Relaxed structures from a DFT study of these cases:
- the reaction O-H* + RuCpEt(CO)2 → O-Ru(C5H5)(CO)2* + C2H6 (RuCpEt(CO)2 = dicarbonyl(cyclopentadienyl)(ethyl)ruthenium) on methylated amorphous SiO2 (a model of SiOCH), with 2.8 Si-CH3 and 1.4 OH per nm²
- the reaction RuCpEt(CO)2 → Ru(C5H5)Et(CO)* + CO (RuCpEt(CO)2 = dicarbonyl(cyclopentadienyl)(ethyl)ruthenium) on methylated amorphous SiO2 (a model of SiOCH), with 2.8 Si-CH3 and 1.4 OH per nm²
- the reaction O-H* + RuCpEt(CO)2 → O-RuEt(CO)2* + CpH (RuCpEt(CO)2 = dicarbonyl(cyclopentadienyl)(ethyl)ruthenium) on methylated amorphous SiO2 (a model of SiOCH), with 2.8 Si-CH3 and 1.4 OH per nm²
- dicarbonyl(cyclopentadienyl)(ethyl)ruthenium adsorbed on methylated amorphous SiO2 (a model of SiOCH), with 2.8 Si-CH3 and 1.4 OH per nm²

They can include metastable forms and reference structures, such as a clean host or a free molecule. Learned potentials proposed many of the starting structures, and made any amorphous part.

A slab (C8H24O58RuSi29), relaxed in r2SCAN+rVV10 with the first 34 atoms held:
120
Lattice="12.0481 0 0 -0.1842 12.0409 0 0 0 32.5" pbc="T T F"
H 6.495 8.504 6
H 1.397 2.37 6.221
H 5.891 4.253 6.189
H 11.44 11.547 6.236
O 0.269 11.591 6.618
O 0.771 2.226 6.933
O 8.161 3.645 7.092
H 10.633 4.226 7.212
Si 6.606 3.958 7.436
Si 6.571 8.685 7.449
Si 0.771 0.764 7.654
O 7.192 10.182 7.744
H 2.94 4.14 7.884
Si 9.444 3.98 8.027
O 5.941 2.668 8.148
O 7.549 7.546 8.092
O 5.076 8.57 8.086
O 2.237 0.405 8.21
O 6.488 5.182 8.481
O 9.145 0.083 8.704
O 11.695 0.874 8.784
O 9.067 5.368 8.81
O 3.884 10.753 8.875
O 9.703 2.679 8.951
Si 7.654 6.183 8.968
Si 7.948 10.878 9.001
Si 3.326 0.06 9.347
Si 10.2 1.178 9.301
Si 4.285 9.267 9.312
O 8.806 9.659 9.647
O 2.968 8.441 9.835
O 6.863 11.426 10.101
O 5.329 9.28 10.562
O 2.308 11.819 10.685
Si 3.017 4.298 9.332
O 3.014 5.893 9.471
O 4.473 1.164 9.662
Si 5.369 2.513 9.67
O 4.386 3.745 9.99
O 1.804 3.6 10.153
O 7.304 6.463 10.516
Si 2.85 7.024 10.582
O 6.539 2.624 10.81
O 10.328 1.088 10.904
Si 9.207 9.475 11.208
O 1.408 6.794 11.294
O 11.729 3.264 11.543
O 10.693 10.011 11.454
O 4.135 7.035 11.586
Si 1.3 3.318 11.669
O 9.02 7.963 11.718
Si 7.099 11.464 11.714
Si 10.472 2.332 11.931
O 9.045 3.155 11.872
Si 4.968 8.404 11.919
Si 7.584 2.41 12.036
Si 7.672 7.091 11.952
Si 2.005 0.296 12.132
O 7.939 0.844 12.063
O 8.184 10.348 12.092
O 1.967 1.93 12.214
O 0.316 11.83 12.329
O 6.409 7.968 12.518
O 1.69 4.577 12.647
O 5.872 11.262 12.747
Si 1.163 6.124 12.758
Si 11.429 10.601 12.764
O 3.975 9.252 12.869
O 7.995 5.963 13.038
O 0.273 9.357 13.283
O 2.74 11.623 13.261
O 10.769 1.819 13.42
O 11.705 6.129 13.369
O 7.08 2.754 13.539
O 1.935 7.178 13.744
H 9.222 3.894 13.767
O 10.365 11.228 13.829
Si 3.356 10.287 13.956
Si 1.137 8.486 14.342
Si 5.971 11.243 14.412
Si 10.339 0.683 14.493
O 9.159 4.29 14.646
Si 8.498 5.786 14.578
H 7.08 9.113 14.706
H 8.284 10.39 14.731
O 8.791 1.012 14.846
O 6.238 0.723 14.935
Si 7.391 1.861 14.906
Si 11.298 6.496 14.942
O 9.709 6.825 14.942
O 2.26 9.513 14.882
O 4.534 10.716 14.95
C 7.28 10.127 15.054
H 6.224 5.515 15.447
O 0.064 7.868 15.385
C 7.108 6.082 15.74
H 6.848 7.142 15.725
O 11.261 0.765 15.797
H 11.434 4.182 15.761
H 0.858 5.103 16.131
C 11.815 5.15 16.085
H 7.246 10.126 16.147
C 7.23 2.782 16.487
H 6.343 3.416 16.484
H 8.101 3.391 16.713
H 7.368 5.823 16.767
H 11.452 5.349 17.096
H 7.096 2.042 17.279
O 9.965 9.072 17.393
C 10.505 10.089 17.379
Ru 11.256 11.722 17.409
H 9.039 0.544 17.544
H 10.659 2.46 17.887
C 9.793 0.518 18.333
C 10.248 1.905 18.734
C -0.108 11.171 19.032
H 9.392 2.482 19.104
H 9.243 11.975 19.175
H 10.989 1.883 19.536
O 0.334 10.859 20.048

A slab (C8H24O58RuSi29), relaxed in r2SCAN+rVV10 with the first 34 atoms held:
120
Lattice="12.0481 0 0 -0.1842 12.0409 0 0 0 32.5" pbc="T T F"
H 6.495 8.504 6
H 1.397 2.37 6.221
H 5.891 4.253 6.189
H 11.44 11.547 6.236
O 0.269 11.59 6.618
O 0.771 2.226 6.933
O 8.161 3.645 7.092
H 10.634 4.226 7.212
Si 6.606 3.958 7.436
Si 6.571 8.685 7.449
Si 0.771 0.764 7.654
O 7.192 10.182 7.744
H 2.94 4.14 7.884
Si 9.444 3.98 8.027
O 5.941 2.668 8.148
O 7.549 7.546 8.092
O 5.076 8.57 8.086
O 2.237 0.405 8.21
O 6.488 5.182 8.481
O 9.145 0.083 8.704
O 11.695 0.874 8.784
O 9.067 5.368 8.81
O 3.884 10.753 8.875
O 9.703 2.679 8.951
Si 7.654 6.183 8.968
Si 7.948 10.878 9.001
Si 3.326 0.06 9.347
Si 10.2 1.178 9.301
Si 4.285 9.267 9.312
O 8.806 9.659 9.647
O 2.968 8.441 9.835
O 6.863 11.426 10.101
O 5.329 9.28 10.562
O 2.308 11.819 10.685
Si 3.017 4.298 9.331
O 3.014 5.893 9.472
O 4.473 1.164 9.663
Si 5.37 2.513 9.673
O 4.386 3.745 9.99
O 1.803 3.601 10.152
O 7.305 6.462 10.517
Si 2.85 7.024 10.581
O 6.534 2.623 10.82
O 10.327 1.086 10.902
Si 9.204 9.475 11.209
O 1.408 6.795 11.293
O 11.725 3.264 11.537
O 10.689 10.011 11.456
O 4.132 7.036 11.588
Si 1.294 3.319 11.666
O 9.02 7.963 11.718
Si 7.098 11.465 11.715
Si 10.468 2.33 11.93
O 9.042 3.156 11.864
Si 4.969 8.404 11.919
Si 7.585 2.409 12.042
Si 7.674 7.09 11.953
Si 2 0.299 12.128
O 7.94 0.843 12.063
O 8.179 10.346 12.093
O 1.962 1.931 12.213
O 0.313 11.828 12.324
O 6.408 7.965 12.517
O 1.685 4.576 12.646
O 5.869 11.267 12.747
Si 1.162 6.124 12.756
Si 11.426 10.601 12.764
O 3.977 9.255 12.87
O 8 5.966 13.041
O 0.275 9.357 13.281
O 2.731 11.629 13.264
O 10.763 1.817 13.414
O 11.705 6.135 13.368
O 7.099 2.748 13.553
O 1.938 7.177 13.743
H 9.226 3.889 13.758
O 10.381 11.223 13.847
Si 3.358 10.293 13.952
Si 1.138 8.483 14.338
Si 5.974 11.244 14.413
Si 10.369 0.689 14.515
O 9.187 4.294 14.635
Si 8.508 5.78 14.579
H 7.063 9.102 14.686
H 8.275 10.374 14.724
O 6.255 0.72 14.943
O 8.813 1 14.857
Si 7.418 1.85 14.92
Si 11.302 6.493 14.944
O 2.256 9.52 14.877
O 4.528 10.731 14.95
O 9.714 6.823 14.956
C 7.27 10.111 15.044
H 6.241 5.471 15.45
O 0.068 7.869 15.387
C 7.113 6.058 15.74
H 6.832 7.113 15.718
O 11.33 0.806 15.776
H 11.45 4.18 15.773
H 0.885 5.105 16.099
C 11.841 5.149 16.081
H 7.24 10.101 16.137
C 7.272 2.764 16.504
H 6.36 3.361 16.542
H 8.127 3.403 16.702
H 7.377 5.81 16.769
Ru -0.016 11.425 16.867
H 1.558 0.968 17.083
H 11.503 5.356 17.099
C 10.724 10.18 17.076
H 7.205 2.011 17.293
O 9.892 9.414 17.281
C 1.113 10.222 17.713
H 0.829 2.365 17.787
C 1.122 1.35 18.051
O 1.813 9.465 18.222
C 12.009 0.516 18.54
H 11.044 1.017 18.49
H 1.974 1.34 18.729
H 0.111 0.019 19.493

A slab (C11H24O58RuSi29), relaxed in r2SCAN+rVV10 with the first 34 atoms held:
123
Lattice="12.0481 0 0 -0.1842 12.0409 0 0 0 32.5" pbc="T T F"
H 6.495 8.504 6
H 1.397 2.37 6.221
H 5.891 4.253 6.189
H 11.44 11.547 6.236
O 0.269 11.591 6.618
O 0.771 2.226 6.933
O 8.161 3.645 7.092
H 10.633 4.226 7.212
Si 6.606 3.958 7.436
Si 6.571 8.685 7.449
Si 0.771 0.764 7.654
O 7.192 10.182 7.744
H 2.94 4.14 7.884
Si 9.444 3.98 8.027
O 5.941 2.668 8.148
O 7.549 7.546 8.092
O 5.076 8.57 8.086
O 2.237 0.405 8.21
O 6.488 5.182 8.481
O 9.145 0.083 8.704
O 11.695 0.874 8.784
O 9.067 5.368 8.81
O 3.884 10.753 8.875
O 9.703 2.679 8.951
Si 7.654 6.183 8.968
Si 7.948 10.878 9.001
Si 3.326 0.06 9.347
Si 10.2 1.178 9.301
Si 4.285 9.267 9.312
O 8.806 9.659 9.647
O 2.968 8.441 9.835
O 6.863 11.426 10.101
O 5.329 9.28 10.562
O 2.308 11.819 10.685
Si 3.02 4.298 9.331
O 3.016 5.893 9.47
O 4.473 1.163 9.661
Si 5.37 2.512 9.673
O 4.389 3.746 9.989
O 1.806 3.602 10.15
O 7.305 6.458 10.518
Si 2.846 7.024 10.579
O 6.529 2.614 10.827
O 10.322 1.085 10.901
Si 9.199 9.48 11.212
O 1.401 6.796 11.285
O 11.722 3.265 11.52
O 10.676 10.027 11.477
O 4.127 7.036 11.589
Si 1.291 3.317 11.661
O 9.019 7.964 11.718
Si 7.094 11.468 11.714
Si 10.463 2.337 11.919
O 9.036 3.161 11.852
Si 4.966 8.402 11.918
Si 7.587 2.404 12.045
Si 7.675 7.088 11.951
Si 1.998 0.299 12.129
O 7.946 0.839 12.07
O 8.161 10.337 12.096
O 1.962 1.933 12.209
O 0.308 11.837 12.321
O 6.405 7.957 12.515
O 1.672 4.578 12.642
Si 1.149 6.125 12.747
O 5.857 11.282 12.74
Si 11.419 10.621 12.783
O 3.982 9.253 12.876
O 8.009 5.968 13.042
O 0.262 9.368 13.293
O 2.728 11.618 13.257
O 10.75 1.836 13.404
O 11.689 6.142 13.357
O 7.111 2.737 13.562
O 1.921 7.176 13.737
H 9.237 3.881 13.782
O 10.38 11.25 13.866
Si 3.349 10.289 13.956
Si 1.13 8.487 14.337
Si 5.964 11.24 14.402
Si 10.402 0.726 14.537
H 7.113 9.107 14.525
Si 8.506 5.782 14.582
O 9.184 4.297 14.653
H 8.265 10.414 14.767
O 8.839 1.016 14.907
Si 7.432 1.847 14.933
Si 11.302 6.485 14.938
O 2.262 9.501 14.883
O 4.524 10.732 14.949
O 6.285 0.699 14.961
O 9.712 6.825 14.971
C 7.258 10.078 14.999
H 6.24 5.46 15.445
O 0.061 7.866 15.389
O 11.414 0.892 15.734
H 11.491 4.158 15.713
C 7.1 6.066 15.73
H 6.802 7.115 15.679
H 0.891 5.109 16.1
C 11.847 5.13 16.056
H 7.151 9.948 16.079
H 10.205 9.978 16.088
C 7.236 2.775 16.505
H 6.297 3.33 16.522
H 8.058 3.454 16.709
H 7.359 5.841 16.766
H 11.478 5.292 17.072
C 10.327 10.277 17.119
H 7.188 2.035 17.308
H 0.366 9.638 17.531
H 8.355 11.212 17.607
Ru 11.299 0.331 17.704
C 11.512 10.123 17.87
C 9.358 10.956 17.908
C 0.977 0.993 17.988
O 2.036 1.352 18.236
C 10.572 1.966 18.2
O 10.104 2.946 18.574
C 11.288 10.718 19.16
C 9.957 11.221 19.184
H -0.059 10.743 19.979
H 9.478 11.702 20.023

A slab (C11H24O58RuSi29), relaxed in r2SCAN+rVV10 with the first 34 atoms held:
123
Lattice="12.0481 0 0 -0.1842 12.0409 0 0 0 32.5" pbc="T T F"
H 6.495 8.504 6
H 1.397 2.37 6.221
H 5.891 4.253 6.189
H 11.44 11.547 6.236
O 0.269 11.59 6.618
O 0.771 2.226 6.933
O 8.161 3.645 7.092
H 10.634 4.226 7.212
Si 6.606 3.958 7.436
Si 6.571 8.685 7.449
Si 0.771 0.764 7.654
O 7.192 10.182 7.744
H 2.94 4.14 7.884
Si 9.444 3.98 8.027
O 5.941 2.668 8.148
O 7.549 7.546 8.092
O 5.076 8.57 8.086
O 2.237 0.405 8.21
O 6.488 5.182 8.481
O 9.145 0.083 8.704
O 11.695 0.874 8.784
O 9.067 5.368 8.81
O 3.884 10.753 8.875
O 9.703 2.679 8.951
Si 7.654 6.183 8.968
Si 7.948 10.878 9.001
Si 3.326 0.06 9.347
Si 10.2 1.178 9.301
Si 4.285 9.267 9.312
O 8.806 9.659 9.647
O 2.968 8.441 9.835
O 6.863 11.426 10.101
O 5.329 9.28 10.562
O 2.308 11.819 10.685
Si 3.017 4.297 9.329
O 3.015 5.893 9.464
O 4.473 1.164 9.662
Si 5.368 2.513 9.672
O 4.385 3.746 9.99
O 1.803 3.6 10.148
O 7.308 6.458 10.518
Si 2.848 7.022 10.575
O 6.53 2.62 10.819
O 10.322 1.086 10.901
Si 9.196 9.484 11.216
O 1.403 6.793 11.279
O 11.721 3.263 11.525
O 10.667 10.039 11.494
O 4.131 7.03 11.582
Si 1.29 3.315 11.66
O 9.02 7.967 11.718
Si 7.088 11.469 11.716
Si 10.461 2.336 11.923
O 9.034 3.16 11.857
Si 4.97 8.396 11.914
Si 7.581 2.408 12.041
Si 7.679 7.087 11.951
Si 1.997 0.297 12.129
O 7.938 0.843 12.065
O 8.156 10.339 12.098
O 1.963 1.931 12.209
O 0.309 11.835 12.329
O 6.407 7.953 12.515
O 1.677 4.576 12.639
Si 1.152 6.122 12.741
O 5.853 11.281 12.743
Si 11.414 10.626 12.801
O 3.981 9.245 12.869
O 8.014 5.966 13.041
O 11.692 6.137 13.348
O 0.256 9.367 13.302
O 2.727 11.615 13.26
O 10.75 1.835 13.408
O 7.087 2.748 13.55
O 1.924 7.175 13.729
H 9.225 3.873 13.783
Si 3.356 10.282 13.946
O 10.398 11.263 13.901
Si 1.129 8.48 14.334
Si 5.964 11.245 14.408
Si 10.37 0.739 14.546
Si 8.505 5.777 14.583
H 7.095 9.116 14.559
O 9.167 4.284 14.655
H 8.271 10.407 14.781
O 6.244 0.717 14.949
O 8.798 1.015 14.871
Si 7.399 1.855 14.921
Si 11.307 6.47 14.932
O 2.262 9.499 14.876
O 4.521 10.725 14.949
O 9.72 6.807 14.974
C 7.256 10.093 15.017
H 6.22 5.517 15.424
O 0.069 7.848 15.389
H 11.486 4.141 15.711
C 7.102 6.081 15.73
H 6.847 7.142 15.708
O 11.321 0.972 15.788
C 11.86 5.111 16.041
H 0.904 5.077 16.06
H 7.154 9.993 16.099
H 1.4 11.31 16.415
C 7.225 2.786 16.496
H 6.341 3.424 16.486
H 8.097 3.393 16.726
H 7.347 5.817 16.759
H 11.517 5.281 17.064
H 11.622 9.487 17.117
H 7.087 2.047 17.288
C 0.906 11.259 17.373
Ru 11.15 0.333 17.722
C -0.097 10.318 17.722
C 9.157 11.955 17.728
O 8.057 11.651 17.867
C 10.735 2.054 18.309
C 1.259 0.141 18.43
H 1.954 0.964 18.449
O 10.496 3.087 18.746
C 11.485 10.666 19.034
C 0.151 11.816 19.47
H 10.733 10.138 19.599
H 0.228 0.263 20.427

A slab (C4H20O56Si29), relaxed in r2SCAN+rVV10 with the first 34 atoms held:
109
Lattice="12.0481 0 0 -0.1842 12.0409 0 0 0 32.5" pbc="T T F"
H 6.495 8.504 6
H 1.397 2.37 6.221
H 5.891 4.253 6.189
H 11.44 11.547 6.236
O 0.269 11.59 6.618
O 0.771 2.226 6.933
O 8.161 3.645 7.092
H 10.634 4.226 7.212
Si 6.606 3.958 7.436
Si 6.571 8.685 7.449
Si 0.771 0.764 7.654
O 7.192 10.182 7.744
H 2.94 4.14 7.884
Si 9.444 3.98 8.027
O 5.941 2.668 8.148
O 7.549 7.546 8.092
O 5.076 8.57 8.086
O 2.237 0.405 8.21
O 6.488 5.182 8.481
O 9.145 0.083 8.704
O 11.695 0.874 8.784
O 9.067 5.368 8.81
O 3.884 10.753 8.875
O 9.703 2.679 8.951
Si 7.654 6.183 8.968
Si 7.948 10.878 9
Si 3.326 0.06 9.346
Si 10.2 1.178 9.301
Si 4.285 9.267 9.312
O 8.806 9.659 9.647
O 2.968 8.441 9.835
O 6.863 11.426 10.101
O 5.329 9.28 10.562
O 2.308 11.819 10.685
Si 3.014 4.298 9.331
O 3.011 5.892 9.469
O 4.473 1.163 9.661
Si 5.366 2.514 9.669
O 4.383 3.745 9.991
O 1.8 3.598 10.151
O 7.306 6.464 10.516
Si 2.85 7.024 10.58
O 6.537 2.625 10.807
O 10.322 1.086 10.904
Si 9.204 9.481 11.212
O 1.408 6.793 11.29
O 11.727 3.257 11.546
O 10.684 10.025 11.476
O 4.136 7.032 11.582
Si 1.299 3.314 11.668
O 9.019 7.968 11.72
Si 7.093 11.466 11.714
Si 10.466 2.331 11.928
O 9.039 3.155 11.87
Si 4.968 8.402 11.919
Si 7.577 2.412 12.035
Si 7.674 7.091 11.952
Si 2.007 0.293 12.134
O 7.931 0.846 12.07
O 8.18 10.353 12.095
O 1.968 1.928 12.214
O 0.314 11.833 12.332
O 6.409 7.965 12.517
O 1.684 4.575 12.644
O 5.863 11.26 12.741
Si 1.156 6.123 12.752
Si 11.436 10.603 12.782
O 3.975 9.247 12.868
O 8.001 5.961 13.033
O 0.274 9.354 13.288
O 2.738 11.614 13.26
O 10.753 1.816 13.419
O 11.694 6.127 13.352
O 7.069 2.764 13.536
O 1.927 7.169 13.745
H 9.21 3.884 13.751
O 10.395 11.236 13.872
Si 3.353 10.278 13.959
Si 1.134 8.48 14.351
Si 5.964 11.243 14.406
Si 10.313 0.685 14.494
O 9.162 4.276 14.634
Si 8.496 5.772 14.575
H 7.069 9.116 14.701
H 8.28 10.387 14.725
O 6.224 0.726 14.92
O 8.778 1.032 14.855
Si 7.367 1.869 14.905
Si 11.298 6.484 14.93
O 2.265 9.497 14.883
O 4.532 10.71 14.949
O 9.707 6.806 14.956
C 7.275 10.129 15.048
H 6.224 5.467 15.433
O 0.058 7.851 15.383
H 11.447 4.163 15.701
C 7.095 6.056 15.725
H 6.814 7.111 15.692
O 11.247 0.749 15.814
C 11.832 5.122 16.048
H 0.876 5.077 16.08
H 7.242 10.132 16.14
H 11.126 1.488 16.412
C 7.204 2.777 16.49
H 6.281 3.357 16.523
H 8.044 3.433 16.697
H 7.351 5.816 16.757
H 11.479 5.298 17.067
H 7.141 2.022 17.278

A slab (C12H30O57RuSi29), relaxed in r2SCAN+rVV10 with the first 34 atoms held:
129
Lattice="12.0481 0 0 -0.1842 12.0409 0 0 0 32.5" pbc="T T F"
H 6.495 8.504 6
H 1.397 2.37 6.221
H 5.891 4.253 6.189
H 11.44 11.547 6.236
O 0.269 11.59 6.618
O 0.771 2.226 6.933
O 8.161 3.645 7.092
H 10.634 4.226 7.212
Si 6.606 3.958 7.436
Si 6.571 8.685 7.449
Si 0.771 0.764 7.654
O 7.192 10.182 7.744
H 2.94 4.14 7.884
Si 9.444 3.98 8.027
O 5.941 2.668 8.148
O 7.549 7.546 8.092
O 5.076 8.57 8.086
O 2.237 0.405 8.21
O 6.488 5.182 8.481
O 9.145 0.083 8.704
O 11.695 0.874 8.784
O 9.067 5.368 8.81
O 3.884 10.753 8.875
O 9.703 2.679 8.951
Si 7.654 6.183 8.968
Si 7.948 10.878 9
Si 3.326 0.06 9.346
Si 10.2 1.178 9.301
Si 4.285 9.267 9.312
O 8.806 9.659 9.647
O 2.968 8.441 9.835
O 6.863 11.426 10.101
O 5.329 9.28 10.562
O 2.308 11.819 10.685
Si 3.018 4.299 9.33
O 3.01 5.893 9.471
O 4.471 1.165 9.661
Si 5.367 2.513 9.672
O 4.387 3.747 9.989
O 1.805 3.595 10.147
O 7.308 6.456 10.519
Si 2.847 7.024 10.582
O 6.527 2.615 10.824
O 10.33 1.094 10.903
Si 9.201 9.475 11.211
O 1.404 6.792 11.292
O 11.723 3.28 11.533
O 10.683 10.013 11.475
O 4.131 7.035 11.586
Si 1.296 3.32 11.662
O 9.018 7.962 11.717
Si 7.094 11.466 11.716
Si 10.461 2.354 11.91
O 9.03 3.164 11.854
Si 4.968 8.402 11.919
Si 7.578 2.405 12.046
Si 7.674 7.087 11.955
Si 1.999 0.294 12.13
O 7.949 0.842 12.066
O 8.177 10.348 12.094
O 1.948 1.928 12.213
O 0.312 11.821 12.327
O 6.407 7.962 12.513
O 1.691 4.574 12.642
O 5.863 11.276 12.743
Si 1.164 6.122 12.758
Si 11.438 10.591 12.778
O 3.982 9.255 12.87
O 8.001 5.969 13.048
O 0.265 9.343 13.302
O 2.728 11.62 13.26
O 10.752 1.835 13.401
O 11.71 6.121 13.375
O 7.1 2.745 13.558
H 9.189 3.901 13.73
O 1.943 7.175 13.737
O 10.395 11.238 13.861
Si 3.354 10.287 13.955
Si 1.143 8.474 14.355
Si 5.967 11.238 14.412
Si 10.327 0.688 14.457
O 9.189 4.288 14.616
Si 8.511 5.78 14.588
H 6.984 9.072 14.652
H 8.25 10.292 14.717
O 6.264 0.711 14.943
O 8.816 1.016 14.878
Si 7.402 1.86 14.939
O 2.267 9.503 14.88
O 4.517 10.742 14.948
Si 11.31 6.48 14.954
O 9.723 6.816 14.961
C 7.233 10.066 15.026
O 0.09 7.837 15.404
H 6.251 5.464 15.475
O 11.376 0.873 15.715
H 6.842 7.108 15.739
H 11.351 4.182 15.779
C 7.124 6.053 15.757
H 11.575 1.786 15.949
H 0.859 5.001 16.064
C 11.821 5.117 16.082
H 7.198 10.043 16.118
H 10.81 10.022 16.164
C 7.257 2.766 16.52
H 6.324 3.327 16.577
H 9.382 10.975 16.557
H 2.319 11.781 16.588
H 8.091 3.435 16.711
H 7.397 5.804 16.783
C 10.258 10.482 16.99
H 11.527 5.334 17.111
H 7.243 2.013 17.312
H 9.133 8.679 17.447
C 1.783 11.703 17.523
H 1.225 9.556 17.555
Ru 11.53 12.003 17.752
C 9.794 9.4 17.948
C 1.206 10.525 18.029
H 2.081 1.754 18.332
H 10.636 8.831 18.348
C 1.709 0.746 18.421
C 10.25 0.746 18.49
H 9.249 9.818 18.798
O 9.324 1.226 19.009
C 0.519 10.857 19.245
C 0.929 0.218 19.487
H 0.022 10.169 19.91
H 0.579 0.766 20.349

A slab (C13H30O58RuSi29), relaxed in r2SCAN+rVV10 with the first 34 atoms held:
131
Lattice="12.0481 0 0 -0.1842 12.0409 0 0 0 32.5" pbc="T T F"
H 6.495 8.504 6
H 1.397 2.37 6.221
H 5.891 4.253 6.189
H 11.44 11.547 6.236
O 0.269 11.591 6.618
O 0.771 2.226 6.933
O 8.161 3.645 7.092
H 10.633 4.226 7.212
Si 6.606 3.958 7.436
Si 6.571 8.685 7.449
Si 0.771 0.764 7.654
O 7.192 10.182 7.744
H 2.94 4.14 7.884
Si 9.444 3.98 8.027
O 5.941 2.668 8.148
O 7.549 7.546 8.092
O 5.076 8.57 8.086
O 2.237 0.405 8.21
O 6.488 5.182 8.481
O 9.145 0.083 8.704
O 11.695 0.874 8.784
O 9.067 5.368 8.81
O 3.884 10.753 8.875
O 9.703 2.679 8.951
Si 7.654 6.183 8.968
Si 7.948 10.878 9.001
Si 3.326 0.06 9.347
Si 10.2 1.178 9.301
Si 4.285 9.267 9.312
O 8.806 9.659 9.647
O 2.968 8.441 9.835
O 6.863 11.426 10.101
O 5.329 9.28 10.562
O 2.308 11.819 10.685
Si 3.012 4.3 9.333
O 3.011 5.894 9.475
O 4.475 1.163 9.663
Si 5.367 2.515 9.671
O 4.38 3.743 9.991
O 1.796 3.607 10.154
O 7.301 6.466 10.514
Si 2.849 7.026 10.586
O 6.535 2.631 10.815
O 10.321 1.081 10.903
Si 9.209 9.475 11.208
O 1.41 6.801 11.301
O 11.722 3.253 11.549
O 10.697 10.006 11.451
O 4.135 7.037 11.589
Si 1.293 3.32 11.67
O 9.017 7.964 11.72
Si 7.1 11.464 11.713
Si 10.47 2.317 11.938
O 9.045 3.148 11.884
Si 4.969 8.405 11.921
Si 7.579 2.411 12.041
Si 7.671 7.091 11.951
Si 2.004 0.301 12.129
O 7.933 0.846 12.061
O 8.191 10.354 12.093
O 1.97 1.935 12.209
O 0.313 11.838 12.314
O 6.41 7.971 12.518
O 1.67 4.58 12.649
O 5.874 11.262 12.747
Si 1.151 6.129 12.763
Si 11.453 10.591 12.751
O 3.981 9.256 12.875
O 7.988 5.955 13.028
O 0.323 9.357 13.239
O 2.735 11.624 13.259
O 10.771 1.788 13.421
O 11.685 6.15 13.351
O 7.076 2.748 13.549
H 9.233 3.899 13.718
O 1.928 7.167 13.762
O 10.404 11.199 13.842
Si 3.351 10.289 13.957
H 3.578 3.056 14.075
Si 1.138 8.49 14.342
Si 5.972 11.235 14.41
Si 10.332 0.642 14.483
O 9.187 4.28 14.606
Si 8.493 5.762 14.567
H 7.036 9.089 14.718
H 8.27 10.342 14.726
O 8.787 0.979 14.817
O 6.244 0.715 14.946
Si 7.405 1.848 14.906
Si 11.28 6.52 14.926
O 9.683 6.822 14.944
O 2.265 9.51 14.888
O 4.525 10.735 14.951
C 7.262 10.102 15.055
C 3.568 3.154 15.166
H 2.392 1.356 15.446
H 1.453 2.837 15.439
H 3.527 4.223 15.395
H 6.241 5.368 15.437
O 0.028 7.902 15.358
H 4.523 2.773 15.53
C 7.086 5.998 15.722
H 6.754 7.038 15.681
O 11.243 0.671 15.809
C 2.396 2.4 15.767
H 11.41 4.224 15.777
H 0.873 5.118 16.036
C 11.831 5.187 16.061
H 7.233 10.115 16.147
H 11.1 1.359 16.468
C 7.334 2.733 16.513
H 6.43 3.332 16.624
H 4.675 0.666 16.692
H 8.203 3.365 16.679
H 7.355 5.778 16.756
H 11.542 5.404 17.092
H 7.321 1.955 17.282
H 2.282 11.346 17.394
C 4.161 0.743 17.637
Ru 2.455 2.255 17.926
C 2.979 0.037 17.999
C 0.635 2.427 17.978
O 11.525 2.494 18.035
C 2.648 4.095 18.016
O 2.789 5.235 18.101
C 4.513 1.594 18.712
H 5.357 2.265 18.739
C 2.618 0.449 19.319
C 3.56 1.408 19.763
H 1.765 0.095 19.878
H 3.562 1.907 20.719
